Relaxed structures from a DFT study of interstitial N at the coincidence interface of Al3Sc(111) with Si-terminated 3C-SiC(111)

They can include metastable forms and reference structures, such as a clean host or a free molecule. Learned potentials proposed many of the starting structures, and made any amorphous part.

A slab (Al72C52NSc24Si52, net moment 2 μB), relaxed in r2SCAN with the first 42 atoms held:
201
Lattice="11.5584 0 0 -5.7792 10.0099 0 0 0 35.03" pbc="T T F"
Si 0.038 0.011 13.966
Si 3.166 0.738 13.956
Si 6.247 1.494 13.966
Si 9.35 2.297 14.007
Si 0.934 3.042 13.97
Si 4.047 3.822 13.999
Si 7.133 4.646 13.97
Si -1.353 5.386 13.966
Si 1.764 6.127 13.999
Si 4.901 6.952 13.999
Si -3.546 7.731 13.956
Si -0.467 8.432 13.956
Si 2.645 9.213 13.97
C 1.39 1.29 14.541
C 4.519 2.018 14.539
C -3.136 5.917 14.541
C -0.034 6.62 14.539
C 6.227 8.263 14.539
C -2.209 8.97 14.476
C 0.899 9.693 14.541
C 9.83 0.523 14.655
C 7.574 2.768 14.655
C -0.912 3.6 14.655
C 2.263 4.312 14.652
C 5.369 5.163 14.652
C 3.079 7.427 14.652
Al 4.756 1.57 16.538
Al -0.542 6.639 16.538
Al 6.497 8.692 16.538
Al 1.865 1.313 16.568
Al 10.68 1.352 16.554
Al 7.867 1.618 16.554
Al -2.055 3.921 16.554
Sc 6.381 3.928 16.563
Sc 0.688 4.052 16.563
Al -3.393 6.317 16.568
Sc 3.642 8.921 16.563
Al 0.681 9.271 16.568
Al 3.391 4.073 16.657
Al 5.011 6.259 16.657
Al 2.309 6.569 16.657
Sc -2.209 8.97 16.673
N 3.57 5.633 5.535
Si 3.114 0.779 6.455
Si 6.228 1.561 6.468
Si 9.355 2.297 6.512
Si 0.891 3.056 6.543
Si 3.945 4.111 6.535
Si 7.143 4.601 6.54
Si -1.289 5.367 6.473
Si 2.065 6.07 6.533
Si 4.701 6.719 6.532
Si -3.553 7.665 6.457
Si -0.409 8.453 6.455
Si 2.679 9.244 6.539
Si 5.769 9.968 6.47
C 4.428 2.141 6.956
C 0.112 6.637 6.954
C 6.17 8.124 6.954
C -2.21 8.974 7.024
C 9.795 0.508 7.084
C 1.331 1.249 7.062
C 7.581 2.806 7.081
C -0.88 3.58 7.088
C -3.073 5.89 7.065
C 0.889 9.762 7.059
C 2.18 4.3 7.209
C 5.422 5.097 7.207
C 3.109 7.505 7.206
Si 4.445 2.075 8.924
Si 0.049 6.656 8.923
Si 6.217 8.171 8.923
Si -2.209 8.973 8.926
Si 9.8 0.504 8.984
Si 1.341 1.263 8.965
Si 7.573 2.803 8.982
Si -0.88 3.586 8.986
Si -3.089 5.891 8.966
Si 0.897 9.748 8.963
Si 2.215 4.336 9.057
Si 5.373 5.109 9.056
Si 3.124 7.457 9.055
C 4.895 0.263 9.53
C -1.744 7.174 9.53
C -3.999 9.467 9.53
C 8.021 1.009 9.582
C -0.431 1.791 9.584
C 2.677 2.547 9.594
C 5.793 3.308 9.599
C 8.899 4.091 9.584
C 0.447 4.874 9.601
C 3.571 5.634 9.627
C 6.69 6.403 9.595
C 1.344 7.951 9.593
C 4.474 8.72 9.599
Si 4.902 0.244 11.443
Si -1.764 7.176 11.443
Si -3.986 9.482 11.443
Si 8.024 1.011 11.477
Si -0.432 1.792 11.478
Si 2.689 2.545 11.484
Si 5.793 3.299 11.488
Si 8.899 4.089 11.478
Si 0.438 4.877 11.489
Si 3.571 5.634 11.51
Si 6.686 6.415 11.485
Si 1.336 7.942 11.484
Si 4.482 8.725 11.488
C 3.131 0.759 12.047
C -3.546 7.69 12.047
C -0.431 8.453 12.047
C 0.023 0.011 12.071
C 6.254 1.508 12.071
C 9.35 2.297 12.102
C 0.893 3.085 12.084
C 4.022 3.836 12.105
C 7.116 4.59 12.084
C -1.345 5.373 12.071
C 1.789 6.143 12.105
C 4.902 6.923 12.105
C 2.702 9.226 12.083
Al 0.628 2.307 18.894
Sc 3.477 2.301 18.897
Al 6.432 2.31 18.889
Sc 9.351 2.297 18.924
Al 7.925 4.748 18.894
Al -0.737 4.821 18.887
Sc 6.506 7.219 18.896
Sc 0.731 7.383 18.896
Al 2.163 9.848 18.893
Al 5.023 9.772 18.888
Al 2.08 4.807 18.961
Al 5.036 4.755 18.961
Al -2.154 7.299 18.951
Al 3.601 7.341 18.96
Al -3.682 9.76 18.951
Al -0.785 9.853 18.951
Sc -2.194 5.625 21.25
Sc 0.669 0.624 21.25
Al 3.559 0.628 21.293
Sc 6.466 0.645 21.25
Al 9.356 0.623 21.282
Al -0.757 3.137 21.283
Al 2.108 3.135 21.282
Al 5.006 3.127 21.29
Al 7.902 3.132 21.282
Al 0.686 5.648 21.291
Sc 3.574 5.634 21.268
Al 6.47 5.614 21.282
Al -3.642 8.125 21.293
Al -0.754 8.15 21.293
Al 5.03 8.128 21.292
Al 2.142 8.153 21.282
Al -0.762 1.461 23.643
Al 2.124 1.458 23.647
Al 5.019 1.464 23.647
Al 7.907 1.466 23.642
Al -2.201 3.966 23.643
Al 3.573 3.965 23.645
Al -3.644 6.467 23.648
Al -0.759 6.469 23.646
Al 2.129 6.471 23.646
Al 5.022 6.468 23.645
Al -5.094 8.97 23.646
Al 0.684 8.978 23.647
Sc 0.685 3.965 23.655
Sc 6.466 3.966 23.654
Sc -2.204 8.971 23.663
Sc 3.574 8.973 23.655
Sc 3.575 2.298 25.976
Sc 9.355 2.298 25.978
Sc 0.686 7.303 25.976
Sc 6.466 7.303 25.977
Al 0.685 2.327 26.053
Al 6.464 2.325 26.05
Al -0.735 4.787 26.05
Al 2.105 4.786 26.052
Al 5.045 4.786 26.051
Al 7.885 4.787 26.053
Al -2.204 7.331 26.055
Al 3.575 7.333 26.052
Al -3.625 9.791 26.054
Al -0.783 9.793 26.054
Al 2.155 9.791 26.053
Al 4.996 9.792 26.051
Sc 0.686 0.63 28.339
Sc 6.466 0.631 28.338
Sc -2.203 5.634 28.338
Sc 3.576 5.635 28.336
Al 3.577 0.604 28.503
Al 9.356 0.603 28.503
Al -0.734 3.145 28.502
Al 2.11 3.146 28.501
Al 5.043 3.146 28.5
Al 7.887 3.147 28.502
Al 0.689 5.609 28.502
Al 6.467 5.611 28.504
Al -3.625 8.149 28.502
Al 2.152 8.149 28.502
Al -0.78 8.152 28.5
Al 4.998 8.151 28.5

A slab (Al72C52NSc24Si52, net moment 1 μB), relaxed in r2SCAN with the first 42 atoms held:
201
Lattice="11.5584 0 0 -5.7792 10.0099 0 0 0 35.03" pbc="T T F"
Si 0.038 0.011 13.966
Si 3.166 0.738 13.956
Si 6.247 1.494 13.966
Si 9.35 2.297 14.007
Si 0.934 3.042 13.97
Si 4.047 3.822 13.999
Si 7.133 4.646 13.97
Si -1.353 5.386 13.966
Si 1.764 6.127 13.999
Si 4.901 6.952 13.999
Si -3.546 7.731 13.956
Si -0.467 8.432 13.956
Si 2.645 9.213 13.97
C 1.39 1.29 14.541
C 4.519 2.018 14.539
C -3.136 5.917 14.541
C -0.034 6.62 14.539
C 6.227 8.263 14.539
C -2.209 8.97 14.476
C 0.899 9.693 14.541
C 9.83 0.523 14.655
C 7.574 2.768 14.655
C -0.912 3.6 14.655
C 2.263 4.312 14.652
C 5.369 5.163 14.652
C 3.079 7.427 14.652
Al 4.756 1.57 16.538
Al -0.542 6.639 16.538
Al 6.497 8.692 16.538
Al 1.865 1.313 16.568
Al 10.68 1.352 16.554
Al 7.867 1.618 16.554
Al -2.055 3.921 16.554
Sc 6.381 3.928 16.563
Sc 0.688 4.052 16.563
Al -3.393 6.317 16.568
Sc 3.642 8.921 16.563
Al 0.681 9.271 16.568
Al 3.391 4.073 16.657
Al 5.011 6.259 16.657
Al 2.309 6.569 16.657
Sc -2.209 8.97 16.673
Si 3.124 0.758 6.498
Si 6.238 1.525 6.497
Si 9.356 2.297 6.505
Si 0.903 3.071 6.503
Si 4.009 3.841 6.5
Si 7.128 4.599 6.501
Si -1.32 5.377 6.502
Si 1.789 6.153 6.501
Si 4.908 6.91 6.5
Si -3.543 7.683 6.499
Si -0.434 8.456 6.501
Si 2.686 9.226 6.498
Si -5.762 9.995 6.501
C 9.798 0.501 7.078
C 1.346 1.277 7.076
C 4.457 2.045 7.072
C 7.576 2.803 7.077
C -0.875 3.586 7.081
C 2.233 4.359 7.08
C 5.351 5.114 7.079
C -3.101 5.888 7.077
C 0.011 6.665 7.079
C 3.132 7.429 7.076
C 6.238 8.199 7.076
C -2.212 8.973 7.071
C 0.904 9.736 7.072
Si 9.798 0.502 8.979
Si 1.347 1.278 8.979
Si 4.459 2.041 8.976
Si 7.572 2.804 8.979
Si -0.878 3.586 8.982
Si 2.235 4.358 8.982
Si 5.348 5.115 8.982
Si -3.103 5.889 8.979
Si 0.012 6.664 8.979
Si 3.133 7.429 8.98
Si 6.239 8.201 8.978
Si -2.21 8.972 8.972
Si 0.907 9.736 8.976
C 4.908 0.243 9.569
C 8.023 1.009 9.582
C -0.432 1.793 9.583
C 2.68 2.564 9.582
C 5.793 3.318 9.583
C 8.898 4.089 9.583
C 0.456 4.87 9.586
C 3.573 5.633 9.59
C 6.675 6.399 9.583
C -1.769 7.172 9.571
C 1.357 7.94 9.582
C 4.465 8.714 9.584
C -3.988 9.489 9.571
Si 4.91 0.235 11.464
Si 8.025 1.012 11.477
Si -0.434 1.792 11.477
Si 2.688 2.557 11.479
Si 5.795 3.31 11.479
Si 8.9 4.087 11.477
Si 0.447 4.87 11.481
Si 3.571 5.634 11.489
Si 6.677 6.408 11.48
Si -1.775 7.174 11.465
Si 1.348 7.937 11.479
Si 4.471 8.721 11.48
Si -3.982 9.493 11.465
C 0.017 0.01 12.07
C 3.135 0.768 12.054
C 6.256 1.513 12.07
C 9.35 2.297 12.102
C 0.894 3.084 12.084
C 4.023 3.842 12.098
C 7.117 4.591 12.084
C -1.341 5.369 12.07
C 1.793 6.138 12.099
C 4.896 6.921 12.099
C -3.556 7.69 12.055
C -0.425 8.444 12.054
C 2.701 9.226 12.084
Al 0.627 2.306 18.893
Sc 3.477 2.3 18.901
Al 6.432 2.308 18.888
Sc 9.351 2.299 18.928
Al 7.925 4.748 18.893
Al -0.737 4.822 18.887
Sc 6.506 7.218 18.895
Al -2.154 7.3 18.948
Sc 0.731 7.384 18.895
Al -3.683 9.76 18.949
Al 2.163 9.849 18.893
Al 5.021 9.773 18.888
Al -0.785 9.853 18.95
Al 2.08 4.807 18.959
Al 5.035 4.755 18.959
Al 3.601 7.342 18.959
Sc -2.195 5.623 21.247
Sc 0.669 0.627 21.255
Al 3.557 0.631 21.292
Sc 6.465 0.647 21.255
Al 9.355 0.627 21.282
Al -0.759 3.136 21.288
Al 2.11 3.134 21.286
Al 5.004 3.127 21.295
Al 7.903 3.131 21.287
Al 0.686 5.645 21.288
Sc 3.574 5.632 21.265
Al 6.469 5.612 21.279
Al -3.641 8.126 21.285
Al 5.025 8.13 21.286
Al -0.756 8.152 21.286
Al 2.146 8.156 21.275
Al -3.645 6.469 23.637
Al -0.76 6.469 23.635
Al 2.14 6.464 23.646
Al 5.011 6.461 23.644
Al -5.098 8.973 23.636
Sc -2.205 8.975 23.648
Al 0.687 8.98 23.636
Sc 3.574 8.971 23.643
Al -0.768 1.461 23.661
Al 2.125 1.462 23.661
Al 5.017 1.468 23.661
Al 7.911 1.467 23.661
Al -2.201 3.958 23.653
Sc 0.685 3.966 23.654
Al 3.572 3.959 23.651
Sc 6.465 3.969 23.653
Sc 0.682 7.314 25.942
Sc 6.468 7.314 25.942
Sc 3.575 2.294 26.041
Al -0.741 4.797 26.032
Al 7.891 4.798 26.034
Al -2.205 7.342 26.033
Al -3.628 9.788 26.03
Al -0.782 9.788 26.031
Al 2.161 9.78 26.042
Al 4.989 9.781 26.039
Al 0.693 2.33 26.053
Al 6.455 2.328 26.051
Sc 9.355 2.303 26.054
Al 2.112 4.798 26.054
Al 5.039 4.795 26.054
Al 3.574 7.323 26.06
Sc 0.68 0.6 28.314
Sc 6.471 0.6 28.314
Sc -2.202 5.622 28.314
Sc 3.576 5.545 28.443
Al 0.629 5.68 28.418
Al 6.529 5.681 28.421
Al 3.575 0.492 28.476
Al 9.354 0.548 28.522
Al -0.7 3.145 28.542
Al 7.853 3.146 28.542
Al -3.628 8.123 28.493
Al -0.776 8.124 28.489
Al 2.143 8.135 28.501
Al 5.006 8.137 28.499
Al 2.054 3.006 28.75
Al 5.098 3.007 28.747
N 3.576 3.794 29.36

A slab (Al72C52NSc24Si52, net moment 12.8 μB), relaxed in r2SCAN with the first 42 atoms held:
201
Lattice="11.5584 0 0 -5.7792 10.0099 0 0 0 35.03" pbc="T T F"
Si 0.038 0.011 13.966
Si 3.166 0.738 13.956
Si 6.247 1.494 13.966
Si 9.35 2.297 14.007
Si 0.934 3.042 13.97
Si 4.047 3.822 13.999
Si 7.133 4.646 13.97
Si -1.353 5.386 13.966
Si 1.764 6.127 13.999
Si 4.901 6.952 13.999
Si -3.546 7.731 13.956
Si -0.467 8.432 13.956
Si 2.645 9.213 13.97
C 1.39 1.29 14.541
C 4.519 2.018 14.539
C -3.136 5.917 14.541
C -0.034 6.62 14.539
C 6.227 8.263 14.539
C -2.209 8.97 14.476
C 0.899 9.693 14.541
C 9.83 0.523 14.655
C 7.574 2.768 14.655
C -0.912 3.6 14.655
C 2.263 4.312 14.652
C 5.369 5.163 14.652
C 3.079 7.427 14.652
Al 4.756 1.57 16.538
Al -0.542 6.639 16.538
Al 6.497 8.692 16.538
Al 1.865 1.313 16.568
Al 10.68 1.352 16.554
Al 7.867 1.618 16.554
Al -2.055 3.921 16.554
Sc 6.381 3.928 16.563
Sc 0.688 4.052 16.563
Al -3.393 6.317 16.568
Sc 3.642 8.921 16.563
Al 0.681 9.271 16.568
Al 3.391 4.073 16.657
Al 5.011 6.259 16.657
Al 2.309 6.569 16.657
Sc -2.209 8.97 16.673
Si 3.125 0.759 6.491
Si 6.238 1.525 6.494
Si 9.35 2.297 6.496
Si 0.902 3.071 6.495
Si 4.013 3.837 6.494
Si 7.124 4.604 6.495
Si -1.321 5.378 6.494
Si 1.794 6.149 6.494
Si 4.905 6.915 6.494
Si -3.543 7.685 6.491
Si -0.428 8.457 6.491
Si 2.686 9.226 6.495
Si -5.763 9.998 6.494
C 9.798 0.5 7.078
C 1.348 1.274 7.076
C 4.458 2.041 7.075
C 7.57 2.807 7.078
C -0.876 3.583 7.078
C 2.236 4.353 7.08
C 5.347 5.118 7.08
C -3.101 5.888 7.076
C 0.015 6.661 7.075
C 3.129 7.429 7.08
C 6.239 8.199 7.075
C -2.208 8.97 7.069
C 0.907 9.739 7.076
Si 9.799 0.501 8.98
Si 1.348 1.276 8.979
Si 4.459 2.039 8.978
Si 7.57 2.806 8.98
Si -0.878 3.584 8.98
Si 2.236 4.355 8.982
Si 5.346 5.117 8.982
Si -3.102 5.888 8.979
Si 0.014 6.662 8.978
Si 3.131 7.429 8.982
Si 6.24 8.2 8.978
Si -2.208 8.97 8.971
Si 0.908 9.738 8.979
C 4.908 0.242 9.569
C 8.024 1.01 9.582
C -0.431 1.792 9.582
C 2.68 2.562 9.582
C 5.791 3.319 9.583
C 8.899 4.088 9.582
C 0.456 4.868 9.583
C 3.571 5.634 9.59
C 6.676 6.398 9.582
C -1.768 7.171 9.569
C 1.356 7.94 9.582
C 4.465 8.714 9.583
C -3.987 9.488 9.569
Si 4.91 0.235 11.464
Si 8.025 1.013 11.477
Si -0.433 1.792 11.477
Si 2.688 2.557 11.479
Si 5.794 3.31 11.48
Si 8.9 4.087 11.477
Si 0.447 4.87 11.48
Si 3.571 5.634 11.489
Si 6.677 6.407 11.479
Si -1.775 7.173 11.464
Si 1.348 7.937 11.479
Si 4.472 8.721 11.48
Si -3.982 9.493 11.464
C 0.017 0.01 12.069
C 3.135 0.768 12.053
C 6.256 1.513 12.069
C 9.35 2.297 12.101
C 0.894 3.084 12.083
C 4.023 3.842 12.098
C 7.118 4.591 12.083
C -1.341 5.368 12.069
C 1.793 6.138 12.098
C 4.897 6.921 12.098
C -3.556 7.689 12.053
C -0.426 8.444 12.053
C 2.701 9.227 12.083
Al 0.628 2.306 18.895
Sc 3.476 2.3 18.899
Al 6.431 2.309 18.885
Sc 9.351 2.297 18.923
Al 7.925 4.748 18.894
Al -0.738 4.821 18.887
Sc 6.507 7.219 18.892
Sc 0.731 7.382 18.898
Al 2.163 9.847 18.89
Al 5.022 9.771 18.887
Al -0.786 9.852 18.949
Al 2.078 4.806 18.964
Al 5.036 4.756 18.961
Al -2.155 7.299 18.951
Al 3.602 7.34 18.961
Al -3.683 9.761 18.95
Sc 6.467 0.645 21.244
Sc 0.669 0.626 21.253
Al 3.559 0.626 21.294
Al 9.354 0.62 21.277
Al -0.757 3.137 21.287
Al 2.106 3.134 21.289
Al 5.005 3.126 21.285
Al 7.901 3.133 21.277
Sc -2.192 5.624 21.252
Al 0.684 5.647 21.298
Sc 3.569 5.631 21.274
Al 6.472 5.613 21.272
Al -3.643 8.124 21.289
Al 5.029 8.13 21.282
Al -0.756 8.152 21.294
Al 2.142 8.153 21.277
Al -0.769 1.461 23.644
Al 5.017 1.463 23.642
Al 7.901 1.463 23.637
Al -2.206 3.96 23.643
Sc 6.464 3.968 23.642
Al -3.645 6.462 23.637
Al 5.022 6.469 23.626
Al -5.099 8.973 23.635
Al 0.682 8.978 23.641
Sc 3.575 8.971 23.643
Al 2.124 1.457 23.662
Sc 0.682 3.964 23.67
Al 3.571 3.956 23.656
Al -0.761 6.47 23.66
Al 2.121 6.474 23.656
Sc -2.214 8.966 23.656
Sc 6.46 7.301 25.943
Sc 3.582 2.288 26.02
Al 6.465 2.315 26.042
Sc 9.353 2.298 25.979
Al 5.039 4.799 26.025
Al 7.871 4.78 26.045
Sc 0.68 7.317 26.018
Al 3.582 7.324 26.026
Al -0.742 9.817 25.96
Al 2.145 9.798 26.043
Al 4.983 9.785 26.043
Al 0.688 2.32 26.069
Al -0.74 4.795 26.067
Al 2.1 4.784 26.063
Al -2.216 7.339 26.067
Al -3.625 9.779 26.067
Sc 0.649 0.616 28.332
Sc -2.236 5.613 28.331
Sc 3.568 5.633 28.332
Sc 6.404 0.597 28.425
Al 5.092 3.253 28.395
Al 2.267 8.141 28.394
Al 9.361 0.6 28.518
Al 7.887 3.155 28.515
Al 6.457 5.619 28.486
Al -3.744 8.082 28.52
Al 4.998 8.141 28.481
Al -0.776 3.123 28.556
Al 2.095 3.121 28.559
Al 0.657 5.612 28.558
Al 3.407 0.579 28.667
Al -0.887 8.021 28.658
N -0.895 9.728 29.3

A slab (Al72C52NSc24Si52, net moment 12.8 μB), relaxed in r2SCAN with the first 42 atoms held:
201
Lattice="11.5584 0 0 -5.7792 10.0099 0 0 0 35.03" pbc="T T F"
Si 0.038 0.011 13.966
Si 3.166 0.738 13.956
Si 6.247 1.494 13.966
Si 9.35 2.297 14.007
Si 0.934 3.042 13.97
Si 4.047 3.822 13.999
Si 7.133 4.646 13.97
Si -1.353 5.386 13.966
Si 1.764 6.127 13.999
Si 4.901 6.952 13.999
Si -3.546 7.731 13.956
Si -0.467 8.432 13.956
Si 2.645 9.213 13.97
C 1.39 1.29 14.541
C 4.519 2.018 14.539
C -3.136 5.917 14.541
C -0.034 6.62 14.539
C 6.227 8.263 14.539
C -2.209 8.97 14.476
C 0.899 9.693 14.541
C 9.83 0.523 14.655
C 7.574 2.768 14.655
C -0.912 3.6 14.655
C 2.263 4.312 14.652
C 5.369 5.163 14.652
C 3.079 7.427 14.652
Al 4.756 1.57 16.538
Al -0.542 6.639 16.538
Al 6.497 8.692 16.538
Al 1.865 1.313 16.568
Al 10.68 1.352 16.554
Al 7.867 1.618 16.554
Al -2.055 3.921 16.554
Sc 6.381 3.928 16.563
Sc 0.688 4.052 16.563
Al -3.393 6.317 16.568
Sc 3.642 8.921 16.563
Al 0.681 9.271 16.568
Al 3.391 4.073 16.657
Al 5.011 6.259 16.657
Al 2.309 6.569 16.657
Sc -2.209 8.97 16.673
Si 3.125 0.759 6.491
Si 6.238 1.525 6.494
Si 9.35 2.297 6.496
Si 0.902 3.071 6.495
Si 4.013 3.837 6.494
Si 7.124 4.604 6.495
Si -1.321 5.378 6.494
Si 1.794 6.149 6.494
Si 4.905 6.915 6.494
Si -3.543 7.685 6.491
Si -0.428 8.457 6.491
Si 2.686 9.226 6.495
Si -5.763 9.998 6.494
C 9.798 0.501 7.078
C 1.347 1.275 7.076
C 4.458 2.041 7.075
C 7.57 2.808 7.078
C -0.876 3.583 7.078
C 2.236 4.353 7.08
C 5.347 5.118 7.08
C -3.101 5.888 7.076
C 0.015 6.661 7.076
C 3.129 7.429 7.08
C 6.239 8.199 7.075
C -2.208 8.97 7.069
C 0.907 9.739 7.076
Si 9.799 0.501 8.98
Si 1.348 1.276 8.979
Si 4.459 2.039 8.978
Si 7.57 2.806 8.98
Si -0.878 3.584 8.98
Si 2.236 4.355 8.982
Si 5.346 5.117 8.982
Si -3.102 5.888 8.979
Si 0.014 6.662 8.978
Si 3.131 7.429 8.982
Si 6.24 8.2 8.978
Si -2.208 8.97 8.971
Si 0.908 9.738 8.979
C 4.908 0.242 9.569
C 8.024 1.011 9.582
C -0.431 1.792 9.582
C 2.68 2.562 9.582
C 5.791 3.319 9.583
C 8.899 4.088 9.582
C 0.456 4.868 9.583
C 3.571 5.634 9.59
C 6.676 6.398 9.582
C -1.768 7.171 9.57
C 1.356 7.94 9.582
C 4.465 8.714 9.583
C -3.987 9.488 9.57
Si 4.91 0.235 11.464
Si 8.025 1.013 11.477
Si -0.433 1.792 11.477
Si 2.688 2.557 11.479
Si 5.794 3.31 11.48
Si 8.9 4.087 11.477
Si 0.447 4.87 11.48
Si 3.571 5.634 11.489
Si 6.677 6.407 11.479
Si -1.775 7.173 11.464
Si 1.348 7.937 11.479
Si 4.472 8.721 11.48
Si -3.982 9.493 11.464
C 0.017 0.01 12.069
C 3.135 0.768 12.053
C 6.256 1.513 12.069
C 9.35 2.297 12.101
C 0.894 3.084 12.083
C 4.023 3.842 12.098
C 7.117 4.591 12.083
C -1.341 5.368 12.069
C 1.793 6.138 12.098
C 4.897 6.921 12.098
C -3.556 7.689 12.053
C -0.426 8.444 12.053
C 2.701 9.227 12.083
Al 0.628 2.307 18.892
Sc 3.476 2.301 18.893
Al 6.43 2.31 18.887
Sc 9.351 2.297 18.93
Al 7.925 4.747 18.893
Al -0.737 4.822 18.886
Sc 6.507 7.218 18.891
Sc 0.732 7.384 18.891
Al 2.163 9.847 18.892
Al 5.023 9.77 18.886
Al 2.079 4.807 18.962
Al 5.036 4.755 18.961
Al -2.153 7.3 18.95
Al 3.601 7.341 18.961
Al -3.681 9.759 18.95
Al -0.787 9.853 18.95
Sc 0.665 0.626 21.248
Sc 6.468 0.646 21.248
Sc -2.194 5.62 21.248
Al 3.558 0.628 21.284
Al 9.354 0.624 21.288
Al -0.759 3.136 21.289
Al 2.107 3.135 21.279
Al 5.006 3.129 21.287
Al 7.902 3.131 21.287
Al 0.687 5.648 21.289
Sc 3.573 5.634 21.271
Al 6.469 5.613 21.278
Al -3.642 8.123 21.283
Al 5.028 8.128 21.288
Al -0.754 8.15 21.284
Al 2.143 8.152 21.28
Al 2.124 1.457 23.635
Al 5.017 1.463 23.636
Al 3.573 3.961 23.646
Al -3.644 6.468 23.635
Al -0.759 6.47 23.634
Al 2.126 6.473 23.647
Al 5.025 6.469 23.646
Al -5.093 8.969 23.634
Sc -2.204 8.971 23.649
Al 0.683 8.976 23.635
Al -0.765 1.463 23.655
Al 7.91 1.467 23.653
Al -2.203 3.962 23.654
Sc 0.689 3.967 23.657
Sc 6.461 3.969 23.656
Sc 3.574 8.966 23.656
Al 0.7 2.306 26.036
Sc 3.575 2.293 25.971
Al 6.45 2.307 26.036
Al -0.744 4.808 26.036
Al 7.894 4.809 26.037
Al -2.203 7.337 26.024
Sc 0.683 7.305 25.972
Sc 6.47 7.304 25.97
Al -3.619 9.787 26.023
Al -0.786 9.789 26.025
Al 2.131 9.787 26.036
Al 5.021 9.787 26.033
Sc 9.354 2.297 26.102
Al 2.093 4.778 26.079
Al 5.058 4.779 26.079
Al 3.576 7.346 26.08
Sc 0.737 0.601 28.322
Sc 6.42 0.602 28.328
Sc -2.202 5.691 28.325
Al 9.359 0.406 28.38
Al -0.57 3.24 28.379
Al 7.72 3.244 28.381
Sc 3.576 5.634 28.359
Al 3.578 0.586 28.481
N 9.353 2.294 28.521
Al 2.156 3.12 28.547
Al 4.997 3.122 28.549
Al 6.463 5.661 28.547
Al 2.111 8.12 28.549
Al 5.042 8.119 28.545
Al -3.607 8.16 28.478
Al -0.794 8.159 28.482
Al 0.69 5.66 28.551
